Relaxed point defects in Mg2Ge2As3P (C2)

Each is one defect in a periodic cell, named by the atoms that it adds and removes. Nearby atoms may have rearranged, and its site needn't be the most stable one. Unless it was free, the lattice is the bulk crystal's, which may come from another functional.

One interstitial P atom (As18Ge12Mg12P7, charge -1), loosely relaxed in r2SCAN:
49
Lattice="-3.4533 8.8984 -5.2076 3.4533 8.8984 5.2076 5.5047 0 -10.4165" pbc="T T T"
As 3.138 13.259 -11.904
As 3.253 7.162 -11.758
Mg 1.321 8.791 -11.125
As 5.339 10.103 -10.455
As 5.434 16.136 -10.398
Mg 3.582 11.903 -9.697
Mg 3.604 5.488 -9.551
As 1.643 10.318 -9.041
P 3.19 2.531 -8.696
Ge 6.421 2.792 -8.589
Ge 5.916 8.761 -8.538
Ge 5.983 14.734 -8.456
P 4.795 1.305 -8.008
P 4.063 7.449 -7.896
P 4.179 13.427 -7.731
Ge 2.256 8.794 -7.228
Ge 2.293 14.715 -7.196
Ge 1.732 3.096 -7.107
As 6.61 10.273 -6.772
As 0.315 7.492 -6.58
As 0.477 13.214 -6.606
Mg 4.582 5.876 -5.964
Mg -1.66 8.988 -5.84
Mg 4.84 11.82 -5.731
As 2.939 10.077 -5.281
As 2.638 16.277 -5.338
As 2.664 4.264 -5.172
Mg 6.992 8.948 -4.567
Mg 0.793 5.94 -4.527
Mg 1.29 11.911 -4.491
As 5.127 7.31 -3.808
As -0.642 10.294 -3.842
As 4.638 13.514 -3.74
Ge 3.243 8.761 -3.265
Ge 3.228 2.858 -3.244
Ge 2.979 15.082 -3.244
P 1.369 1.582 -2.648
P 1.411 7.477 -2.614
P 1.261 13.66 -2.643
Ge -0.482 2.862 -2.073
Ge -0.473 8.713 -1.998
Ge -0.601 14.825 -1.953
As 3.491 10.345 -1.426
Mg 1.567 11.918 -0.793
Mg 1.973 5.871 -0.747
As 0.147 4.164 -0.086
Mg 4.181 8.968 0.64
As 2.298 13.258 1.315
As 2.292 7.341 1.369

One interstitial P atom (As18Ge12Mg12P7, charge -3), loosely relaxed in r2SCAN:
49
Lattice="-3.4533 8.8984 -5.2076 3.4533 8.8984 5.2076 5.5047 0 -10.4165" pbc="T T T"
As 3.128 7.332 -11.809
Mg 1.092 9.027 -11.184
As 5.357 10.139 -10.483
As 5.373 16.195 -10.41
Mg 3.45 5.712 -9.693
Mg 3.575 11.903 -9.723
As 1.651 10.349 -8.982
Ge 6.44 2.877 -8.686
P 3.072 2.382 -8.614
Ge 5.908 8.8 -8.538
Ge 5.923 14.794 -8.459
P 4.918 1.282 -8.231
P 4.068 7.476 -7.893
P 4.143 13.438 -7.77
Ge 2.267 8.821 -7.191
Ge 2.264 14.721 -7.186
As 6.568 10.349 -6.782
As 6.578 4.363 -6.72
As 0.289 7.517 -6.644
Ge 2.436 1.913 -6.481
As 0.476 13.227 -6.502
Mg 4.484 5.786 -6
Mg -1.67 9.023 -5.824
Mg 4.859 11.969 -5.667
As 3.048 10.071 -5.26
As 2.581 16.29 -5.346
As 2.63 4.101 -5.238
Mg 0.813 5.878 -4.664
Mg 6.844 8.964 -4.598
Mg 1.454 11.94 -4.419
As -0.574 10.389 -3.89
As 5.032 7.244 -3.832
As 4.817 13.423 -3.561
Ge 3.123 15.019 -3.353
Ge 3.251 2.942 -3.191
Ge 3.187 8.739 -3.221
P 1.322 7.431 -2.698
P 1.372 1.619 -2.639
P 1.338 13.699 -2.614
Ge -0.487 2.901 -2.077
Ge -0.497 8.77 -2.05
Ge -0.576 14.81 -1.946
As 3.458 10.334 -1.447
Mg 1.936 5.915 -0.766
Mg 1.631 11.953 -0.798
As 0.038 4.275 -0.105
Mg 4.14 8.987 0.627
As 2.265 13.315 1.327
As 2.284 7.347 1.393

One interstitial P atom (As18Ge12Mg12P7, charge +2, atomic moments summing to 0.5 μB), loosely relaxed in r2SCAN:
49
Lattice="-3.4533 8.8984 -5.2076 3.4533 8.8984 5.2076 5.5047 0 -10.4165" pbc="T T T"
As 3.324 7.169 -11.916
As 3.098 13.256 -11.847
Mg 2.151 9.494 -11.593
As 5.364 10.069 -10.418
P 1.258 7.942 -9.799
Mg 3.596 11.867 -9.708
Mg 3.566 5.938 -9.61
As 1.506 10.161 -8.914
Ge 5.957 2.996 -8.553
Ge 5.993 14.658 -8.546
Ge 5.986 8.788 -8.423
P 4.103 1.728 -7.934
P 4.141 13.434 -7.784
P 4.169 7.509 -7.736
Ge 2.331 14.764 -7.199
Ge 2.231 2.894 -7.133
Ge 2.316 8.726 -7.022
As 0.375 7.325 -6.56
As 6.59 10.319 -6.633
As 0.486 13.274 -6.602
Mg 4.654 5.904 -5.851
Mg -1.593 8.861 -5.903
Mg 4.633 11.837 -5.873
As 2.757 4.235 -5.185
As 2.78 10.168 -5.128
As 2.579 16.037 -4.998
Mg 7.133 8.902 -4.527
Mg 0.863 11.808 -4.469
Mg 0.877 5.896 -4.447
As 5.189 7.376 -3.778
As -1.168 10.318 -3.802
As 5.059 13.265 -3.742
Ge 3.14 2.921 -3.206
Ge 3.327 8.811 -3.202
Ge 3.16 14.609 -3.054
P 1.482 7.531 -2.611
P 1.339 1.647 -2.509
P 1.266 13.38 -2.528
Ge -0.395 8.775 -2.06
Ge -0.539 2.909 -1.961
Ge -0.546 14.718 -1.952
As 3.845 10.319 -1.384
Mg 1.923 5.921 -0.715
Mg 1.776 11.74 -0.685
As -0.044 4.351 -0.072
As -0.014 16.067 -0.021
Mg 4.236 9.002 0.793
As 2.351 7.332 1.429
As 2.363 13.221 1.363

One interstitial P atom (As18Ge12Mg12P7, charge -2, atomic moments summing to 0.5 μB), loosely relaxed in r2SCAN:
49
Lattice="-3.4533 8.8984 -5.2076 3.4533 8.8984 5.2076 5.5047 0 -10.4165" pbc="T T T"
As 3.22 7.19 -11.729
Mg 1.256 8.801 -11.165
As 5.317 10.114 -10.451
As 5.475 16.113 -10.391
Mg 3.567 11.921 -9.684
Mg 3.575 5.467 -9.563
As 1.613 10.333 -9.111
P 3.143 2.54 -8.688
Ge 6.423 2.787 -8.607
Ge 5.912 8.752 -8.55
Ge 5.994 14.733 -8.415
P 4.766 1.315 -8.046
P 4.067 7.431 -7.926
P 4.226 13.385 -7.693
Ge 2.269 8.818 -7.272
Ge 2.32 14.67 -7.235
Ge 1.71 3.143 -7.058
As 6.625 10.25 -6.778
As 6.577 4.354 -6.701
As 0.32 7.515 -6.603
As 0.498 13.191 -6.603
Mg 4.596 5.881 -5.982
Mg -1.643 8.987 -5.833
Mg 4.861 11.766 -5.675
As 2.592 16.269 -5.372
As 2.975 10.012 -5.281
As 2.679 4.329 -5.155
Mg 7.01 8.894 -4.583
Mg 0.791 5.986 -4.522
Mg 1.356 11.872 -4.494
As 5.169 7.226 -3.845
As -0.634 10.289 -3.84
As 4.597 13.518 -3.731
Ge 3.229 2.87 -3.264
Ge 2.947 15.107 -3.255
Ge 3.31 8.771 -3.197
P 1.242 13.657 -2.664
P 1.391 1.578 -2.64
P 1.413 7.484 -2.598
Ge -0.472 2.845 -2.093
Ge -0.467 8.707 -1.991
Ge -0.611 14.818 -1.952
As 3.459 10.46 -1.318
Mg 1.981 5.855 -0.759
Mg 1.526 11.971 -0.757
As 0.138 4.159 -0.097
Mg 4.172 8.997 0.644
As 2.301 13.277 1.325
As 2.299 7.337 1.361

One interstitial As atom (As19Ge12Mg12P6, charge +1), loosely relaxed in r2SCAN:
49
Lattice="-3.4533 8.8984 -5.2076 3.4533 8.8984 5.2076 5.5047 0 -10.4165" pbc="T T T"
As 3.177 13.184 -12.007
As 3.089 7.418 -11.866
Mg 1.142 8.946 -11.102
As 5.471 4.25 -10.454
As 5.486 10.191 -10.43
As 4.551 15.596 -10.388
Mg 3.623 11.9 -9.751
Mg 3.626 5.97 -9.745
As 1.679 10.366 -8.99
As 1.7 4.438 -8.932
Ge 5.98 2.803 -8.559
Ge 6.033 8.733 -8.57
Ge 5.888 14.772 -8.419
P 4.179 7.543 -7.827
P 4.064 1.771 -7.656
P 4.154 13.368 -7.726
Ge 2.336 8.857 -7.171
Ge 2.308 14.68 -7.069
Ge 2.281 3.089 -7.012
As 6.843 10.236 -6.758
As 0.418 7.421 -6.635
As 0.45 13.242 -6.537
Mg -1.373 9.208 -6.134
Mg 4.862 5.981 -5.949
Mg 4.786 11.842 -5.813
As 8.557 9.021 -5.397
As 2.789 16.113 -5.184
As 2.844 4.508 -5.147
As 2.954 10.106 -5.147
Mg 0.869 6.05 -4.472
Mg 1.068 11.809 -4.462
Mg 6.338 9.369 -4.127
As -0.993 10.346 -3.816
As 5.026 7.262 -3.665
Ge 3.34 3.041 -3.28
Ge 3.3 14.796 -3.231
Ge 3.223 8.79 -3.093
P 1.447 1.819 -2.79
P 1.499 13.465 -2.609
P 1.334 7.573 -2.526
Ge -0.401 3.055 -2.099
Ge -0.455 14.609 -2.147
Ge -0.523 8.842 -1.976
As 3.912 10.385 -1.353
Mg 1.903 5.876 -0.727
Mg 1.879 11.843 -0.707
Mg 4.385 8.915 0.715
As 2.437 7.328 1.336
As 2.291 13.419 1.326

One interstitial As atom (As19Ge12Mg12P6, charge +3), relaxed in r2SCAN:
49
Lattice="-3.4533 8.8984 -5.2076 3.4533 8.8984 5.2076 5.5047 0 -10.4165" pbc="T T T"
As 3.218 7.37 -11.899
As 3.158 13.233 -11.781
Mg 1.042 8.996 -11.23
As 4.843 6.482 -10.178
Mg 3.664 11.777 -9.69
Mg 2.052 6.796 -9.454
As 1.665 10.233 -9.026
Ge 6.156 8.8 -8.489
Ge 6.029 14.588 -8.466
Ge 6.012 2.865 -8.376
P 4.112 1.607 -7.944
P 4.235 7.436 -7.942
P 4.181 13.377 -7.801
Ge 2.273 2.828 -7.171
Ge 2.228 8.74 -7.195
Ge 2.348 14.679 -7.235
As 0.501 13.227 -6.659
As 0.398 7.22 -6.646
As 6.63 10.271 -6.626
Mg 4.605 5.812 -5.949
Mg -1.552 8.797 -5.93
Mg 4.653 11.786 -5.916
As 2.764 4.153 -5.213
As 2.829 10.034 -5.237
As 2.862 15.959 -5.173
Mg 7.124 8.793 -4.555
Mg 0.913 11.747 -4.572
Mg 0.947 5.871 -4.472
As 5.145 7.276 -3.835
As -1.122 10.299 -3.849
As 5.072 13.2 -3.773
Ge 3.274 2.844 -3.247
Ge 3.308 8.727 -3.234
Ge 3.118 14.517 -3.164
P 1.416 7.514 -2.612
P 1.276 13.303 -2.591
P 1.438 1.597 -2.533
Ge -0.491 2.807 -2.044
Ge -0.373 8.9 -2.017
Ge -0.477 14.663 -1.901
As 3.925 10.216 -1.413
Mg 2.109 5.983 -0.709
Mg 1.963 11.764 -0.703
As 0.177 4.16 -0.061
As 0.053 10.146 0.007
As 0.07 16.013 0.042
Mg 4.491 8.865 0.76
As 2.424 13.235 1.398
As 2.535 7.316 1.493

One interstitial As atom (As19Ge12Mg12P6, charge -1), loosely relaxed in r2SCAN:
49
Lattice="-3.4533 8.8984 -5.2076 3.4533 8.8984 5.2076 5.5047 0 -10.4165" pbc="T T T"
As 3.273 7.133 -11.753
Mg 1.356 8.778 -11.107
As 5.316 10.097 -10.453
As 5.441 16.131 -10.4
Mg 3.565 11.904 -9.709
Mg 3.595 5.453 -9.534
As 1.633 10.325 -9.034
As 3.254 2.634 -8.692
Ge 6.469 2.78 -8.61
Ge 5.9 8.76 -8.534
Ge 5.985 14.727 -8.458
P 4.898 1.24 -8.011
P 4.048 7.436 -7.905
P 4.166 13.436 -7.752
Ge 2.252 8.79 -7.233
Ge 2.286 14.722 -7.201
Ge 1.672 3.108 -7.062
As 6.594 10.275 -6.763
As 6.579 4.353 -6.709
As 0.311 7.501 -6.571
As 0.485 13.213 -6.591
Mg 4.567 5.867 -5.968
Mg -1.655 9.002 -5.818
Mg 4.802 11.836 -5.783
As 2.956 10.061 -5.293
As 2.644 16.289 -5.347
As 2.639 4.281 -5.141
Mg 7.023 8.941 -4.569
Mg 0.766 5.948 -4.513
Mg 1.38 11.941 -4.482
As 5.135 7.317 -3.816
As -0.572 10.305 -3.849
As 4.56 13.483 -3.751
Ge 3.246 8.756 -3.271
Ge 3.216 2.861 -3.228
Ge 2.964 15.112 -3.238
P 1.364 1.571 -2.643
P 1.413 7.477 -2.611
P 1.251 13.682 -2.642
Ge -0.484 2.855 -2.077
Ge -0.472 8.712 -2.002
Ge -0.618 14.826 -1.951
As 3.453 10.331 -1.417
Mg 1.531 11.918 -0.808
Mg 1.985 5.876 -0.748
As 0.166 4.162 -0.104
Mg 4.177 8.961 0.643
As 2.287 13.24 1.304
As 2.28 7.345 1.372

One interstitial As atom (As19Ge12Mg12P6, charge -3), loosely relaxed in r2SCAN:
49
Lattice="-3.4533 8.8984 -5.2076 3.4533 8.8984 5.2076 5.5047 0 -10.4165" pbc="T T T"
As 3.144 7.253 -11.756
Mg 1.149 9.017 -11.198
As 5.339 10.104 -10.498
As 5.356 16.234 -10.393
Mg 3.552 11.883 -9.767
Mg 3.398 5.48 -9.595
As 1.643 10.335 -8.971
Ge 6.535 2.872 -8.725
As 3.173 2.678 -8.595
Ge 5.861 8.764 -8.547
Ge 5.93 14.809 -8.469
P 5.027 1.273 -8.238
P 4.017 7.404 -7.922
P 4.121 13.465 -7.851
Ge 2.255 8.782 -7.202
Ge 2.254 14.719 -7.179
As 6.546 10.336 -6.794
As 6.555 4.361 -6.743
As 0.275 7.517 -6.617
Ge 2.453 1.957 -6.441
As 0.513 13.198 -6.43
Mg 4.486 5.785 -5.975
Mg -1.669 9.06 -5.757
Mg 4.79 11.979 -5.843
As 2.58 16.327 -5.367
As 3.089 10.002 -5.291
As 2.636 4.104 -5.151
Mg 0.789 5.866 -4.644
Mg 6.854 9.04 -4.573
Mg 1.751 12.022 -4.357
As -0.431 10.416 -3.885
As 5.069 7.273 -3.818
As 4.491 13.34 -3.716
Ge 3.019 15.098 -3.33
Ge 3.201 8.723 -3.215
Ge 3.256 2.924 -3.122
P 1.337 7.425 -2.689
P 1.369 1.594 -2.621
P 1.27 13.756 -2.586
Ge -0.49 2.888 -2.095
Ge -0.512 8.74 -2.066
Ge -0.633 14.85 -1.925
As 3.474 10.344 -1.458
Mg 1.977 5.908 -0.769
Mg 1.597 11.941 -0.828
As 0.083 4.266 -0.143
Mg 4.11 8.996 0.632
As 2.24 13.292 1.302
As 2.252 7.351 1.385

One interstitial As atom (As19Ge12Mg12P6, charge +2, atomic moments summing to 0.5 μB), loosely relaxed in r2SCAN:
49
Lattice="-3.4533 8.8984 -5.2076 3.4533 8.8984 5.2076 5.5047 0 -10.4165" pbc="T T T"
As 3.303 7.252 -11.911
Mg 1.211 8.958 -11.164
As 4.802 6.163 -10.236
Mg 3.625 11.811 -9.762
Mg 2.238 6.731 -9.333
As 1.679 10.283 -8.963
Ge 6.041 8.763 -8.504
Ge 6.023 14.566 -8.501
Ge 5.99 2.837 -8.419
P 4.132 1.555 -7.878
P 4.092 7.589 -7.793
P 4.158 13.368 -7.842
Ge 2.35 14.7 -7.229
Ge 2.286 2.795 -7.131
Ge 2.28 8.894 -7.065
As 6.601 10.251 -6.676
As 0.453 13.292 -6.655
As 6.56 4.382 -6.648
As 0.459 7.277 -6.624
Mg 4.566 5.887 -5.952
Mg -1.536 8.791 -5.931
Mg 4.66 11.81 -5.926
As 2.772 4.166 -5.204
As 2.967 15.955 -5.176
As 2.76 10.214 -5.11
Mg 7.111 8.824 -4.559
Mg 0.938 5.872 -4.486
Mg 0.828 11.86 -4.526
As 5.14 7.311 -3.826
As -1.121 10.289 -3.835
As 5.082 13.16 -3.738
Ge 3.271 2.86 -3.236
Ge 3.307 8.78 -3.227
Ge 3.173 14.558 -3.14
P 1.472 1.518 -2.612
P 1.432 7.53 -2.644
P 1.292 13.378 -2.565
Ge -0.481 2.694 -2.151
Ge -0.376 8.856 -2.034
Ge -0.5 14.71 -1.922
As 3.92 10.205 -1.368
Mg 2.01 6.026 -0.711
Mg 1.923 11.735 -0.74
As 0.264 3.973 -0.208
As 0.001 10.127 -0.022
As 0.049 16.034 0.041
Mg 4.547 8.783 0.72
As 2.423 13.199 1.348
As 2.494 7.355 1.473

One interstitial As atom (As19Ge12Mg12P6, charge -2, atomic moments summing to 0.5 μB), loosely relaxed in r2SCAN:
49
Lattice="-3.4533 8.8984 -5.2076 3.4533 8.8984 5.2076 5.5047 0 -10.4165" pbc="T T T"
As 3.184 7.229 -11.766
Mg 1.238 8.971 -11.183
As 5.347 10.105 -10.497
As 5.378 16.2 -10.402
Mg 3.572 11.892 -9.742
Mg 3.436 5.531 -9.599
As 1.637 10.354 -8.989
Ge 6.521 2.836 -8.691
As 3.221 2.679 -8.628
Ge 5.875 8.768 -8.548
Ge 5.937 14.79 -8.467
P 5.001 1.237 -8.188
P 4.027 7.426 -7.919
P 4.126 13.468 -7.815
Ge 2.25 8.789 -7.217
Ge 2.261 14.74 -7.183
As 6.551 10.326 -6.791
As 6.576 4.345 -6.734
As 0.287 7.513 -6.621
Ge 2.244 2.2 -6.541
As 0.502 13.224 -6.451
Mg 4.518 5.797 -5.996
Mg -1.663 9.035 -5.781
Mg 4.786 11.944 -5.818
As 2.619 16.359 -5.382
As 3.046 10.023 -5.295
As 2.643 4.165 -5.109
Mg 0.757 5.889 -4.625
Mg 6.9 8.999 -4.593
Mg 1.646 12.004 -4.394
As -0.465 10.386 -3.888
As 5.085 7.277 -3.832
As 4.537 13.352 -3.687
Ge 3.047 15.111 -3.337
Ge 3.206 8.709 -3.248
Ge 3.252 2.918 -3.116
P 1.348 7.428 -2.68
P 1.37 1.593 -2.621
P 1.29 13.76 -2.625
Ge -0.493 2.875 -2.092
Ge -0.497 8.736 -2.058
Ge -0.618 14.833 -1.935
As 3.399 10.278 -1.406
Mg 1.945 5.893 -0.76
Mg 1.572 11.974 -0.834
As 0.072 4.224 -0.121
Mg 4.122 8.953 0.675
As 2.242 13.279 1.308
As 2.247 7.333 1.386

One interstitial Mg atom (As18Ge12Mg13P6, charge +2), relaxed in r2SCAN:
49
Lattice="-3.4533 8.8984 -5.2076 3.4533 8.8984 5.2076 5.5047 0 -10.4165" pbc="T T T"
As 3.154 7.364 -11.851
As 3.183 13.316 -11.796
Mg 1.17 8.85 -11.104
As 5.507 10.164 -10.409
Mg 3.511 2.912 -9.821
Mg 3.632 6.024 -9.7
Mg 3.632 11.842 -9.703
As 1.643 10.325 -9.011
Ge 5.957 8.774 -8.476
Ge 6.123 2.887 -8.366
Ge 5.997 14.743 -8.434
P 4.097 13.514 -7.86
P 4.143 1.628 -7.803
P 4.122 7.549 -7.772
Ge 2.24 8.811 -7.211
Ge 2.233 14.753 -7.202
Ge 2.212 2.894 -7.088
As 0.415 7.327 -6.658
As 6.6 10.325 -6.649
As 0.395 13.282 -6.634
Mg 4.389 11.85 -6.035
Mg 4.623 5.918 -5.905
Mg -1.536 8.882 -5.916
As 2.755 4.254 -5.173
As 2.67 10.135 -5.222
As 2.713 16.11 -5.245
Mg 0.867 5.931 -4.501
Mg 7.113 8.743 -4.505
Mg 0.86 11.868 -4.506
As 5.068 7.356 -3.79
As -1.065 10.292 -3.769
As 5.063 13.289 -3.781
Ge 3.219 8.821 -3.255
Ge 3.166 14.799 -3.269
Ge 3.242 2.881 -3.231
P 1.41 1.581 -2.607
P 1.375 7.54 -2.614
P 1.373 13.464 -2.619
Ge -0.429 2.874 -2.043
Ge -0.467 8.803 -1.952
Ge -0.46 14.749 -1.958
As 3.82 10.308 -1.428
Mg 1.946 6.005 -0.716
Mg 1.867 11.863 -0.712
As 0.079 4.247 0.006
As 0.073 16.08 -0.003
Mg 4.312 8.902 0.705
As 2.348 13.293 1.412
As 2.355 7.368 1.46

One interstitial Mg atom (As18Ge12Mg13P6, charge +1, atomic moments summing to 0.5 μB), relaxed in r2SCAN:
49
Lattice="-3.4533 8.8984 -5.2076 3.4533 8.8984 5.2076 5.5047 0 -10.4165" pbc="T T T"
As 3.157 7.356 -11.867
As 3.165 13.311 -11.76
Mg 1.174 8.82 -11.088
Mg 3.584 2.926 -9.792
Mg 3.628 5.995 -9.724
Mg 3.663 11.812 -9.694
As 1.648 10.314 -9.018
Ge 5.968 8.737 -8.479
Ge 5.984 14.748 -8.452
Ge 6.144 2.884 -8.339
P 4.185 1.604 -7.772
P 4.081 7.526 -7.801
P 4.104 13.506 -7.85
Ge 2.229 8.812 -7.195
Ge 2.247 14.757 -7.2
Ge 2.229 2.873 -7.128
As 0.418 13.266 -6.652
As 0.362 7.404 -6.611
As 6.557 10.37 -6.641
Mg 4.448 11.859 -5.997
Mg 4.589 5.918 -5.919
Mg -1.602 8.925 -5.919
As 2.726 4.243 -5.195
As 2.696 10.146 -5.219
As 2.693 16.114 -5.226
Mg 0.847 5.938 -4.521
Mg 7.084 8.785 -4.514
Mg 0.891 11.892 -4.492
As 5.071 7.35 -3.802
As -1.051 10.31 -3.791
As 5.051 13.255 -3.816
Ge 3.241 2.873 -3.251
Ge 3.224 8.819 -3.259
Ge 3.179 14.825 -3.215
P 1.375 1.608 -2.622
P 1.382 7.529 -2.627
P 1.377 13.486 -2.593
Ge -0.452 2.908 -2.003
Ge -0.466 8.798 -1.983
Ge -0.477 14.734 -1.963
As 3.827 10.304 -1.43
Mg 1.995 5.996 -0.739
Mg 1.862 11.852 -0.712
As 0.151 4.281 0.033
As 0.017 10.122 -0.017
As 0.031 16.093 -0.013
Mg 4.281 8.89 0.71
As 2.354 7.313 1.439
As 2.337 13.297 1.414

One interstitial Ge atom (As18Ge13Mg12P6, charge +4), relaxed in r2SCAN:
49
Lattice="-3.4533 8.8984 -5.2076 3.4533 8.8984 5.2076 5.5047 0 -10.4165" pbc="T T T"
As 3.127 7.388 -11.877
As 3.163 13.353 -11.788
Mg 1.114 8.84 -11.136
As 5.495 4.105 -10.426
Ge 3.378 2.942 -9.872
Mg 3.744 6.131 -9.734
Mg 3.644 11.865 -9.7
As 1.643 10.351 -9.075
As 1.769 4.559 -8.82
Ge 5.896 8.801 -8.504
Ge 6.003 14.678 -8.39
Ge 6.185 2.904 -8.334
P 4.078 1.81 -7.887
P 4.119 7.582 -7.753
P 4.105 13.464 -7.791
Ge 2.219 8.826 -7.274
Ge 2.194 14.701 -7.202
Ge 2.16 2.968 -6.972
As 0.463 7.269 -6.704
As 6.856 10.164 -6.565
Mg 4.433 11.782 -6.01
Mg 4.586 5.933 -5.905
Mg -1.512 8.822 -5.923
As 2.65 16.115 -5.306
As 2.675 10.108 -5.243
As 2.732 4.301 -5.084
Mg 0.807 5.941 -4.473
Mg 0.865 11.844 -4.522
Mg 7.222 8.654 -4.37
As 5.099 7.334 -3.788
As -1.071 10.28 -3.784
Ge 3.236 8.794 -3.282
Ge 3.061 14.847 -3.325
Ge 3.253 2.868 -3.228
P 1.333 13.468 -2.656
P 1.482 1.507 -2.646
P 1.359 7.557 -2.619
Ge -0.333 2.794 -2.129
Ge -0.478 8.819 -1.957
Ge -0.471 14.762 -1.94
As 3.784 10.336 -1.481
As 3.784 4.364 -1.403
Mg 1.943 6.082 -0.699
Mg 1.845 11.89 -0.746
As -0.003 10.194 -0.012
As 0.136 16.008 0.041
Mg 4.272 8.92 0.641
As 2.338 13.242 1.419
As 2.331 7.423 1.513

One interstitial Ge atom (As18Ge13Mg12P6, charge +2), relaxed in r2SCAN:
49
Lattice="-3.4533 8.8984 -5.2076 3.4533 8.8984 5.2076 5.5047 0 -10.4165" pbc="T T T"
As 3.111 7.327 -11.798
Mg 0.986 9.004 -11.39
Mg 3.62 11.828 -9.781
Mg 3.969 5.763 -9.748
Ge 1.791 7.355 -9.353
As 1.633 10.267 -9.056
Ge 6.022 2.881 -8.464
Ge 6.009 8.826 -8.466
Ge 5.973 14.681 -8.448
P 4.061 1.725 -7.988
P 4.123 13.413 -7.856
P 4.114 7.58 -7.825
Ge 2.275 14.682 -7.267
Ge 2.251 2.955 -7.2
Ge 2.297 8.936 -7.075
As 6.539 4.397 -6.651
As 0.401 7.355 -6.679
As 6.615 10.318 -6.653
As 0.439 13.231 -6.677
Mg 4.591 5.943 -5.912
Mg -1.598 8.871 -5.944
Mg 4.668 11.869 -5.939
As 2.742 4.243 -5.213
As 2.626 16.029 -5.239
As 2.774 10.247 -5.118
Mg 7.103 8.873 -4.571
Mg 0.88 5.941 -4.512
Mg 0.774 11.819 -4.506
As -1.074 4.401 -3.769
As 5.119 7.379 -3.796
As -1.154 10.243 -3.774
As 5.09 13.373 -3.827
Ge 3.204 2.851 -3.282
Ge 3.246 8.823 -3.211
Ge 3.063 14.656 -3.219
P 1.382 1.555 -2.648
P 1.374 7.544 -2.611
P 1.255 13.391 -2.571
Ge -0.461 2.832 -2.023
Ge -0.478 8.816 -1.937
Ge -0.544 14.739 -1.948
As 3.863 10.371 -1.451
Mg 1.984 5.938 -0.76
Mg 1.884 11.855 -0.666
As 0.216 4.135 -0.098
As 0.018 10.167 -0.001
As 0.022 16.068 0.013
Mg 4.262 8.915 0.668
As 2.333 7.331 1.423

One interstitial Ge atom (As18Ge13Mg12P6, charge +3, atomic moments summing to 0.5 μB), relaxed in r2SCAN:
49
Lattice="-3.4533 8.8984 -5.2076 3.4533 8.8984 5.2076 5.5047 0 -10.4165" pbc="T T T"
As 3.145 7.367 -11.866
As 3.175 13.34 -11.764
Mg 1.146 8.83 -11.122
Ge 3.463 2.93 -9.831
Mg 3.658 6.042 -9.717
Mg 3.653 11.84 -9.687
As 1.642 10.335 -9.059
As 1.628 4.45 -8.939
Ge 5.93 8.736 -8.521
Ge 5.994 14.715 -8.42
Ge 6.196 2.896 -8.324
P 4.132 1.748 -7.824
P 4.101 7.548 -7.776
P 4.11 13.485 -7.815
Ge 2.227 8.828 -7.244
Ge 2.219 14.717 -7.198
Ge 2.156 2.95 -7.035
As 0.414 7.356 -6.645
As 6.684 10.251 -6.634
As 0.369 13.254 -6.627
Mg 4.463 11.828 -5.991
Mg 4.603 5.937 -5.9
Mg -1.552 8.893 -5.91
As 2.682 16.106 -5.271
As 2.703 10.125 -5.236
As 2.734 4.288 -5.136
Mg 0.829 5.945 -4.495
Mg 0.901 11.866 -4.509
Mg 7.16 8.732 -4.449
As 5.099 7.349 -3.781
As -1.032 10.294 -3.767
Ge 3.236 8.804 -3.269
Ge 3.244 2.872 -3.246
Ge 3.097 14.871 -3.248
P 1.432 1.549 -2.644
P 1.375 7.543 -2.621
P 1.35 13.483 -2.626
Ge -0.407 2.823 -2.116
Ge -0.466 8.798 -1.955
Ge -0.471 14.757 -1.938
As 3.796 10.314 -1.447
Mg 1.961 6.029 -0.727
Mg 1.849 11.872 -0.735
As 0.068 4.148 -0.003
As 0.006 10.16 -0.006
As 0.094 16.061 0.023
Mg 4.282 8.892 0.672
As 2.335 13.277 1.399
As 2.345 7.354 1.47

One interstitial Ge atom (As18Ge13Mg12P6, charge +1, atomic moments summing to 0.6 μB), loosely relaxed in r2SCAN:
49
Lattice="-3.4533 8.8984 -5.2076 3.4533 8.8984 5.2076 5.5047 0 -10.4165" pbc="T T T"
As 3.138 7.31 -11.843
Mg 1.064 8.91 -11.289
Mg 3.622 11.817 -9.803
Mg 3.855 5.861 -9.724
Ge 1.68 7.394 -9.056
As 1.621 4.488 -8.973
As 1.665 10.275 -8.983
Ge 5.994 2.853 -8.502
Ge 5.999 8.819 -8.493
Ge 5.999 14.712 -8.499
P 4.087 1.641 -7.923
P 4.139 13.434 -7.896
P 4.1 7.655 -7.75
Ge 2.291 14.703 -7.259
Ge 2.272 2.919 -7.202
Ge 2.369 9.094 -6.877
As 0.454 7.373 -6.782
As 6.477 4.369 -6.673
As 6.655 10.328 -6.697
As 0.419 13.27 -6.705
Mg -1.58 8.83 -6.004
Mg 4.813 11.981 -5.955
Mg 4.571 5.953 -5.91
As 2.742 4.234 -5.229
As 2.615 15.96 -5.176
As 2.951 10.446 -4.981
Mg 0.886 5.96 -4.595
Mg 7.124 8.88 -4.593
Mg 0.745 11.774 -4.605
As 5.138 7.388 -3.805
As -1.176 10.216 -3.839
Ge 3.231 2.864 -3.295
Ge 3.293 8.857 -3.181
Ge 2.931 14.518 -3.157
P 1.395 7.561 -2.688
P 1.403 1.585 -2.639
P 1.1 13.236 -2.611
Ge -0.442 2.872 -2.057
Ge -0.489 8.783 -2.011
Ge -0.599 14.686 -1.982
As 3.909 10.336 -1.373
Mg 1.925 5.941 -0.802
Mg 1.875 11.8 -0.689
As 0.103 4.184 -0.082
As -0.002 10.134 -0.05
As 0.021 16.055 -0.065
Mg 4.3 8.868 0.727
As 2.319 7.309 1.394
As 2.391 13.304 1.369
